Relaxed crystal structures

Co5S8 (F-43m), relaxed in r2SCAN:
{"group": "F-43m", "cell": {"a": 9.365}, "sites": [["Co", "4a", 0, 0, 0], ["Co", "16e", 0.6217, 0.6217, 0.6217], ["S", "16e", 0.8653, 0.8653, 0.8653], ["S", "16e", 0.3865, 0.3865, 0.3865]]}
